Relaxed surfaces of CaGe2O5 (P-1)

Miller indices refer to the conventional cell with roughly a = 6.9 Å, b = 5.4 Å, c = 5.5 Å, alpha = 106.8°, beta = 104.8°, gamma = 102.1°. A slab's termination, or an adsorbate's site, needn't be the most stable one. Unless it was free, the lattice is the bulk crystal's, which may come from another functional.

A (100) slab (8 Ca, 16 Ge and 40 O atoms), relaxed in r2SCAN:
64
Lattice="5.5363 0 0 -2.4117 10.3837 0 0 0 27.667" pbc="T T F"
O 2.358 1.065 8.07
O 5.067 1.686 8.061
O 4.026 6.216 8.157
Ca -0.549 3.856 8.336
O 1.081 6.12 8.335
Ge 0.992 1.443 8.948
O -0.389 8.703 9.018
Ca 1.444 10.302 9.036
O 2.971 4.188 9.095
Ge -0.237 6.999 9.053
Ge 2.609 6.072 9.269
O 2.671 7.957 9.813
O 0.924 2.922 10.009
O 0.393 0.249 10.219
Ge -1.458 8.965 10.601
Ge 2.499 3.658 10.784
O 2.121 5.603 10.885
O -0.591 6.812 10.865
O 3.197 1.794 10.958
O 0.285 9.418 11.292
O 4.262 4.091 11.436
Ca -0.082 2.257 12.095
Ca 1.517 7.491 12.147
Ge 2.862 0.547 12.176
Ge -1.089 5.613 12.229
O 3.344 8.815 12.232
O 1.721 3.585 12.398
O 4.307 0.554 13.149
O 1.446 0.762 13.168
O 0.33 5.792 13.236
O 3.1 5.966 13.317
Ge -2.222 9.807 13.791
Ge 1.737 4.63 13.876
O 1.952 8.472 14.35
O -0.815 8.645 14.431
O 0.481 3.292 14.499
O 3.156 3.5 14.518
O 0.206 0.469 15.269
O 1.707 5.622 15.435
Ge 0.604 8.825 15.438
Ge 4.601 3.507 15.491
Ca 3.534 6.947 15.52
Ca 2.008 1.797 15.572
O 0.789 10.346 16.231
O -0.77 5.019 16.375
O 4.266 2.26 16.709
O 0.105 7.626 16.802
O 2.93 8.835 16.782
Ge 4.964 0.396 16.883
Ge 0.972 5.472 17.066
O 1.533 3.805 17.448
O 1.003 1.132 17.658
O 2.38 6.481 17.854
Ge 2.442 8.366 18.398
Ca 3.607 4.136 18.631
O -0.096 5.734 18.649
Ge -0.248 7.439 18.614
O 2.08 10.249 18.572
Ge 0.935 2.611 18.719
Ca 2.476 0.198 19.331
O -1.566 8.318 19.332
O 1.026 8.222 19.51
O 2.396 2.368 19.606
O -0.431 2.989 19.597

A (100) slab with OH added as an adsorbate (16 Ca, 32 Ge, 1 H and 81 O atoms, net moment 0.8 μB), relaxed in r2SCAN with the first 66 atoms held:
130
Lattice="3.1247 10.3837 0 -11.0726 0 0 0 0 27.667" pbc="T T F"
O -8.715 1.065 6.82
O -3.178 1.065 6.82
O -6.006 1.686 6.811
O -0.469 1.686 6.811
O -7.047 6.216 6.907
O -1.511 6.216 6.907
Ca -6.086 3.856 7.086
Ca -0.549 3.856 7.086
O -4.456 6.12 7.085
O 1.081 6.12 7.085
Ge -10.081 1.443 7.698
Ge -4.545 1.443 7.698
O -8.102 4.188 7.845
O -2.566 4.188 7.845
Ge -5.774 6.999 7.803
Ge -0.237 6.999 7.803
O -5.925 8.703 7.768
O -0.389 8.703 7.768
Ca -4.092 10.302 7.786
Ca 1.444 10.302 7.786
Ge -8.463 6.072 8.019
Ge -2.927 6.072 8.019
O -8.402 7.957 8.563
O -2.866 7.957 8.563
O -10.149 2.922 8.759
O -4.613 2.922 8.759
O -10.68 0.249 8.969
O -5.143 0.249 8.969
Ge -6.994 8.965 9.351
Ge -1.458 8.965 9.351
Ge -8.573 3.658 9.534
Ge -3.037 3.658 9.534
O -8.952 5.603 9.635
O -3.415 5.603 9.635
O -6.127 6.812 9.615
O -0.591 6.812 9.615
O -7.875 1.794 9.708
O -2.339 1.794 9.708
O -5.251 9.418 10.042
O 0.285 9.418 10.042
O -6.811 4.091 10.186
O -1.274 4.091 10.186
Ca -5.618 2.257 10.845
Ca -0.082 2.257 10.845
Ge -8.211 0.547 10.926
Ge -2.674 0.547 10.926
Ca -4.019 7.491 10.897
Ca 1.517 7.491 10.897
Ge -6.626 5.613 10.979
Ge -1.089 5.613 10.979
O -7.728 8.815 10.982
O -2.192 8.815 10.982
O -9.352 3.585 11.148
O -3.815 3.585 11.148
O -6.765 0.554 11.899
O -1.229 0.554 11.899
O -9.627 0.762 11.918
O -4.091 0.762 11.918
O -5.206 5.792 11.986
O 0.33 5.792 11.986
O -7.973 5.966 12.067
O -2.437 5.966 12.067
Ge -7.758 9.807 12.541
Ge -2.222 9.807 12.541
Ge -9.336 4.63 12.626
Ge -3.799 4.63 12.626
O 2 8.46 13.049
O -3.579 8.49 13.14
O -0.826 8.662 13.132
O -7.905 3.458 13.242
O -2.375 3.512 13.249
O -6.335 8.662 13.184
O -5.048 3.293 13.26
O 0.471 3.289 13.253
O -10.858 0.447 14.032
O -5.375 0.476 14.009
Ge 0.624 8.717 14.132
Ca -3.482 1.726 14.186
Ge -6.477 3.49 14.24
O -9.328 5.568 14.196
O -3.833 5.648 14.188
Ge -4.937 8.822 14.213
Ca -9.074 1.777 14.316
Ge -0.942 3.514 14.253
Ca -7.558 6.955 14.259
Ca -1.967 6.972 14.303
O 0.786 10.28 14.874
O -6.337 5.01 15.127
O -0.85 5.029 15.142
O -4.755 10.29 15.135
O 0.23 7.478 15.336
O -1.317 2.24 15.433
O -6.822 2.253 15.475
O -5.423 7.567 15.525
Ge -0.642 0.329 15.614
O -8.139 8.818 15.575
O -2.514 8.844 15.605
Ge -6.053 0.363 15.654
Ge -4.613 5.561 15.801
Ge 0.847 5.72 15.789
O -9.683 3.936 16.214
O -4.015 3.895 16.21
O -4.458 1.197 16.296
O -10.164 1.148 16.433
O -8.729 6.493 16.681
O -3.159 6.491 16.657
Ge -2.983 8.326 17.218
Ge 2.324 8.323 17.18
Ca -7.548 4.256 17.291
Ca -1.979 4.324 17.284
O 1.888 10.188 17.278
Ge -4.603 2.636 17.352
Ge -10.231 2.681 17.391
O -5.675 5.797 17.4
O -0.175 5.8 17.42
Ge -5.834 7.509 17.358
O -3.243 10.31 17.402
Ca -8.478 0.311 17.925
Ca -3.277 0.032 18.008
O -7.158 8.365 18.067
O -6.01 2.949 18.235
O -4.535 8.343 18.16
O -8.778 2.492 18.324
O -0.569 2.988 18.317
O -1.557 8.316 18.289
O -3.217 2.382 18.392
Ge -0.285 7.099 18.545
O 1.078 8.189 18.516
O -0.666 6.423 20.115
H -0.241 5.567 20.24

A (100) slab with OH added as an adsorbate (16 Ca, 32 Ge, 1 H and 81 O atoms, net moment 0.8 μB), relaxed in r2SCAN with the first 66 atoms held:
130
Lattice="3.1247 10.3837 0 -11.0726 0 0 0 0 27.667" pbc="T T F"
O -8.715 1.065 6.82
O -3.178 1.065 6.82
O -6.006 1.686 6.811
O -0.469 1.686 6.811
O -7.047 6.216 6.907
O -1.511 6.216 6.907
Ca -6.086 3.856 7.086
Ca -0.549 3.856 7.086
O -4.456 6.12 7.085
O 1.081 6.12 7.085
Ge -10.081 1.443 7.698
Ge -4.545 1.443 7.698
O -8.102 4.188 7.845
O -2.566 4.188 7.845
Ge -5.774 6.999 7.803
Ge -0.237 6.999 7.803
O -5.925 8.703 7.768
O -0.389 8.703 7.768
Ca -4.092 10.302 7.786
Ca 1.444 10.302 7.786
Ge -8.463 6.072 8.019
Ge -2.927 6.072 8.019
O -8.402 7.957 8.563
O -2.866 7.957 8.563
O -10.149 2.922 8.759
O -4.613 2.922 8.759
O -10.68 0.249 8.969
O -5.143 0.249 8.969
Ge -6.994 8.965 9.351
Ge -1.458 8.965 9.351
Ge -8.573 3.658 9.534
Ge -3.037 3.658 9.534
O -8.952 5.603 9.635
O -3.415 5.603 9.635
O -6.127 6.812 9.615
O -0.591 6.812 9.615
O -7.875 1.794 9.708
O -2.339 1.794 9.708
O -5.251 9.418 10.042
O 0.285 9.418 10.042
O -6.811 4.091 10.186
O -1.274 4.091 10.186
Ca -5.618 2.257 10.845
Ca -0.082 2.257 10.845
Ge -8.211 0.547 10.926
Ge -2.674 0.547 10.926
Ca -4.019 7.491 10.897
Ca 1.517 7.491 10.897
Ge -6.626 5.613 10.979
Ge -1.089 5.613 10.979
O -7.728 8.815 10.982
O -2.192 8.815 10.982
O -9.352 3.585 11.148
O -3.815 3.585 11.148
O -6.765 0.554 11.899
O -1.229 0.554 11.899
O -9.627 0.762 11.918
O -4.091 0.762 11.918
O -5.206 5.792 11.986
O 0.33 5.792 11.986
O -7.973 5.966 12.067
O -2.437 5.966 12.067
Ge -7.758 9.807 12.541
Ge -2.222 9.807 12.541
Ge -9.336 4.63 12.626
Ge -3.799 4.63 12.626
O -3.539 8.464 13.053
O 1.961 8.487 13.137
O -6.361 8.663 13.134
O -2.364 3.468 13.237
O -0.799 8.658 13.182
O -5.065 3.293 13.259
O 0.492 3.295 13.266
O -7.909 3.515 13.258
O -5.323 0.449 14.025
O -10.908 0.48 14.005
Ge -4.913 8.719 14.138
Ca -9.016 1.726 14.19
Ge -0.941 3.494 14.243
O -3.795 5.571 14.198
O -9.37 5.654 14.187
Ge 0.602 8.818 14.208
Ca -3.524 1.766 14.284
Ge -6.476 3.518 14.263
Ca -7.503 6.974 14.306
Ca -2.019 6.951 14.258
O -4.752 10.275 14.9
O -0.797 5.01 15.136
O 0.781 10.287 15.122
O -6.388 5.028 15.162
O -5.309 7.48 15.343
O -6.84 2.233 15.435
O -1.305 2.246 15.459
O 0.121 7.567 15.528
Ge -6.165 0.33 15.608
Ge -0.524 0.38 15.647
O -2.592 8.817 15.571
O -8.039 8.857 15.601
Ge 0.928 5.564 15.802
Ge -4.69 5.727 15.794
O -9.534 3.91 16.224
O -4.146 3.947 16.222
O -10.011 1.22 16.292
O -4.6 1.148 16.405
O -8.689 6.505 16.662
O -3.191 6.499 16.684
Ge -8.517 8.345 17.211
Ge -3.194 8.328 17.178
Ca -7.526 4.346 17.336
Ca -2.012 4.263 17.316
O -3.604 10.198 17.283
Ge -10.138 2.653 17.37
Ge -4.69 2.67 17.362
O -5.707 5.805 17.441
O -0.131 5.801 17.407
Ge -0.283 7.511 17.362
O 2.275 10.316 17.391
Ca -8.785 0.061 17.949
Ca -2.951 0.308 17.927
O -1.606 8.37 18.068
O -0.476 2.978 18.231
O 1.013 8.343 18.174
O -3.267 2.491 18.338
O -6.128 2.906 18.287
O -7.089 8.343 18.287
O -8.728 2.376 18.372
Ge -5.811 7.121 18.54
O -4.449 8.21 18.509
O -6.144 6.377 20.092
H -6.628 6.969 20.676

A (100) slab (16 Ca, 32 Ge and 80 O atoms), relaxed in r2SCAN with the first 66 atoms held:
128
Lattice="3.1247 10.3837 0 -11.0726 0 0 0 0 27.667" pbc="T T F"
O -8.715 1.065 6.82
O -3.178 1.065 6.82
O -6.006 1.686 6.811
O -0.469 1.686 6.811
O -7.047 6.216 6.907
O -1.511 6.216 6.907
Ca -6.086 3.856 7.086
Ca -0.549 3.856 7.086
O -4.456 6.12 7.085
O 1.081 6.12 7.085
Ge -10.081 1.443 7.698
Ge -4.545 1.443 7.698
O -8.102 4.188 7.845
O -2.566 4.188 7.845
Ge -5.774 6.999 7.803
Ge -0.237 6.999 7.803
O -5.925 8.703 7.768
O -0.389 8.703 7.768
Ca -4.092 10.302 7.786
Ca 1.444 10.302 7.786
Ge -8.463 6.072 8.019
Ge -2.927 6.072 8.019
O -8.402 7.957 8.563
O -2.866 7.957 8.563
O -10.149 2.922 8.759
O -4.613 2.922 8.759
O -10.68 0.249 8.969
O -5.143 0.249 8.969
Ge -6.994 8.965 9.351
Ge -1.458 8.965 9.351
Ge -8.573 3.658 9.534
Ge -3.037 3.658 9.534
O -8.952 5.603 9.635
O -3.415 5.603 9.635
O -6.127 6.812 9.615
O -0.591 6.812 9.615
O -7.875 1.794 9.708
O -2.339 1.794 9.708
O -5.251 9.418 10.042
O 0.285 9.418 10.042
O -6.811 4.091 10.186
O -1.274 4.091 10.186
Ca -5.618 2.257 10.845
Ca -0.082 2.257 10.845
Ge -8.211 0.547 10.926
Ge -2.674 0.547 10.926
Ca -4.019 7.491 10.897
Ca 1.517 7.491 10.897
Ge -6.626 5.613 10.979
Ge -1.089 5.613 10.979
O -7.728 8.815 10.982
O -2.192 8.815 10.982
O -9.352 3.585 11.148
O -3.815 3.585 11.148
O -6.765 0.554 11.899
O -1.229 0.554 11.899
O -9.627 0.762 11.918
O -4.091 0.762 11.918
O -5.206 5.792 11.986
O 0.33 5.792 11.986
O -7.973 5.966 12.067
O -2.437 5.966 12.067
Ge -7.758 9.807 12.541
Ge -2.222 9.807 12.541
Ge -9.336 4.63 12.626
Ge -3.799 4.63 12.626
O -3.584 8.472 13.103
O 1.95 8.471 13.098
O -5.056 3.293 13.249
O -6.352 8.645 13.181
O -0.815 8.645 13.183
O 0.481 3.293 13.25
O -7.918 3.501 13.269
O -2.381 3.499 13.267
O -10.867 0.467 14.021
O -5.331 0.471 14.018
Ge -6.472 3.507 14.242
Ge -0.936 3.507 14.242
O -9.367 5.624 14.185
O -3.829 5.622 14.185
Ge -4.934 8.826 14.187
Ge 0.606 8.822 14.19
Ca -9.064 1.797 14.323
Ca -3.527 1.795 14.319
Ca -7.539 6.945 14.267
Ca -2.002 6.948 14.27
O -4.746 10.345 14.984
O 0.787 10.345 14.981
O -6.306 5.02 15.125
O -0.772 5.02 15.125
O -6.808 2.259 15.458
O -1.272 2.259 15.459
O -8.153 8.831 15.529
O -2.597 8.838 15.536
Ge -6.107 0.396 15.633
Ge -0.574 0.395 15.633
O -5.433 7.628 15.551
O 0.107 7.619 15.555
Ge -4.563 5.474 15.816
Ge 0.97 5.474 15.816
O -9.542 3.804 16.194
O -4.001 3.807 16.197
O -10.071 1.132 16.407
O -4.532 1.135 16.406
O -8.694 6.477 16.608
O -3.155 6.484 16.602
Ge -3.093 8.367 17.15
Ge 2.44 8.363 17.148
O 2.081 10.247 17.321
O -3.452 10.251 17.324
Ca -7.469 4.142 17.377
Ca -1.93 4.136 17.381
O -5.63 5.737 17.399
O -0.097 5.732 17.402
Ge -5.784 7.441 17.362
Ge -0.249 7.436 17.368
Ge -10.139 2.611 17.467
Ge -4.601 2.614 17.467
Ca -8.593 0.203 18.081
Ca -3.06 0.2 18.076
O -7.104 8.316 18.081
O -1.567 8.314 18.087
O -5.97 2.993 18.341
O -0.434 2.984 18.345
O -4.511 8.224 18.259
O 1.025 8.222 18.261
O -8.679 2.372 18.355
O -3.144 2.37 18.359
